Relaxed point defects in ZrSc3P4 (Pm-3m)

Each is one defect in a periodic cell, named by the atoms that it adds and removes. Nearby atoms may have rearranged, and its site needn't be the most stable one. Unless it was free, the lattice is the bulk crystal's, which may come from another functional.

One interstitial H atom (HP4Sc3Zr), relaxed in r2SCAN with the lattice free:
9
Lattice="5.3236 0.0282 -0.0282 0.0282 5.3236 0.0282 5.3236 5.3801 5.3236" pbc="T T T"
P 7.835 2.748 2.495
Sc 5.233 2.657 2.586
P 5.266 5.317 2.592
Sc 7.926 5.35 2.586
H 8.737 7.198 3.397
P 7.904 5.345 5.249
Zr 10.571 5.364 5.231
Sc 7.926 8.009 5.245
P 10.589 8.031 5.249
